Relaxed structures: monolayer ZrS3 on PtTe

The learned potential PET-MAD placed the sheet on the contact. DFT then relaxed the sheet and the contact's outer planes.

The sheet on a slab of the contact (Pt44S48Te44Zr16), relaxed in r2SCAN+rVV10:
152
Lattice="0 10.3096 0 -14.5386 0 0 0 0 34.1998" pbc="T T F"
Te -12.336 0.625 7.125
Te -1.762 1.562 7.125
Te -5.727 2.499 7.125
Te -9.692 3.437 7.125
Te -13.658 4.374 7.125
Te -3.084 5.311 7.125
Te -7.049 6.248 7.125
Te -11.014 7.186 7.125
Te -0.441 8.123 7.125
Te -4.406 9.06 7.125
Te -8.371 9.997 7.125
Pt 0 0 8.365
Pt -3.965 0.937 8.365
Pt -7.93 1.875 8.365
Pt -11.895 2.812 8.365
Pt -1.322 3.749 8.365
Pt -5.287 4.686 8.365
Pt -9.252 5.623 8.365
Pt -13.217 6.561 8.365
Pt -2.643 7.498 8.365
Pt -6.608 8.435 8.365
Pt -10.574 9.372 8.365
Pt -6.168 0.312 9.838
Pt -10.133 1.25 9.838
Pt -14.098 2.187 9.838
Pt -3.525 3.124 9.838
Pt -7.49 4.061 9.838
Pt -11.455 4.999 9.838
Pt -0.881 5.936 9.838
Pt -4.846 6.873 9.838
Pt -8.811 7.81 9.838
Pt -12.776 8.748 9.838
Pt -2.203 9.685 9.838
Te -12.336 0.625 11.092
Te -1.762 1.562 11.092
Te -5.727 2.499 11.092
Te -9.692 3.437 11.092
Te -13.658 4.374 11.092
Te -3.084 5.311 11.092
Te -7.049 6.248 11.092
Te -11.014 7.186 11.092
Te -0.441 8.123 11.092
Te -4.406 9.06 11.092
Te -8.371 9.997 11.092
Te -0.007 0.045 13.83
Te -3.976 0.978 13.834
Te -7.938 1.919 13.83
Te -11.901 2.86 13.822
Te -1.322 3.797 13.818
Te -5.277 4.735 13.817
Te -9.239 5.669 13.819
Te -13.203 6.606 13.824
Te -2.633 7.543 13.821
Te -6.608 8.477 13.821
Te -10.578 9.418 13.826
Pt -6.202 0.418 15.077
Pt -10.166 1.364 15.072
Pt -14.124 2.3 15.07
Pt -3.543 3.232 15.069
Pt -7.497 4.172 15.068
Pt -11.459 5.109 15.07
Pt -0.889 6.048 15.067
Pt -4.858 6.991 15.068
Pt -8.832 7.924 15.072
Pt -12.802 8.86 15.077
Pt -2.23 9.794 15.078
Pt -12.39 0.796 16.549
Pt -1.807 1.726 16.547
Pt -5.765 2.655 16.542
Pt -9.715 3.597 16.54
Pt -13.681 4.54 16.536
Pt -3.112 5.476 16.53
Pt -7.08 6.419 16.535
Pt -11.057 7.356 16.545
Pt -0.487 8.292 16.549
Pt -8.432 10.171 16.549
Pt -4.455 9.235 16.554
Te -5.334 4.92 17.744
Te -9.304 5.866 17.749
Te -0.07 0.24 17.787
Te -4.023 1.182 17.796
Te -7.979 2.11 17.792
Te -11.935 3.054 17.77
Te -1.364 3.989 17.755
Te -13.281 6.801 17.764
Te -2.716 7.734 17.763
Te -6.688 8.682 17.763
Te -10.655 9.614 17.779
S -13.025 0.222 21.226
S -9.407 0.231 21.241
S -5.79 0.198 21.2
S -2.141 0.182 21.179
S -13.096 3.282 21.248
S -9.444 3.33 21.187
S -5.791 3.31 21.209
S -2.168 5.344 21.194
S -13.053 5.351 21.217
S -5.75 8.438 21.245
S -13.051 8.461 21.21
S -9.402 8.471 21.181
S -2.172 3.274 21.26
S -9.434 5.398 21.299
S -5.815 5.381 21.265
S -2.128 8.423 21.283
Zr -11.252 4.321 22.809
Zr -7.616 4.319 22.81
Zr -3.984 4.336 22.805
Zr -0.352 4.339 22.803
Zr -11.224 9.481 22.791
Zr -7.592 9.479 22.794
Zr -3.957 9.496 22.801
Zr -0.32 9.498 22.799
S -11.237 1.749 23.693
S -7.603 1.748 23.691
S -3.972 1.756 23.692
S -0.338 1.758 23.694
S -11.241 6.907 23.693
S -7.604 6.906 23.698
S -3.969 6.912 23.698
S -0.333 6.914 23.693
S -13.067 4.333 24.671
S -9.43 4.324 24.676
S -5.793 4.328 24.675
S -2.161 4.337 24.672
S -13.045 9.487 24.662
S -9.414 9.481 24.661
S -5.782 9.488 24.665
S -2.143 9.494 24.667
Zr -9.421 1.749 25.564
Zr -13.056 1.753 25.562
Zr -5.788 1.752 25.565
Zr -2.154 1.756 25.565
Zr -13.056 6.91 25.564
Zr -9.422 6.907 25.564
Zr -5.787 6.91 25.567
Zr -2.151 6.913 25.565
S -11.24 0.714 27.131
S -7.604 0.713 27.133
S -3.969 0.718 27.133
S -0.335 0.719 27.131
S -11.239 2.785 27.132
S -7.606 2.784 27.134
S -3.972 2.789 27.134
S -0.334 2.789 27.133
S -11.241 5.874 27.134
S -7.605 5.874 27.135
S -3.968 5.877 27.136
S -0.336 5.877 27.134
S -11.237 7.945 27.133
S -7.606 7.944 27.134
S -3.969 7.948 27.134
S -0.332 7.948 27.133
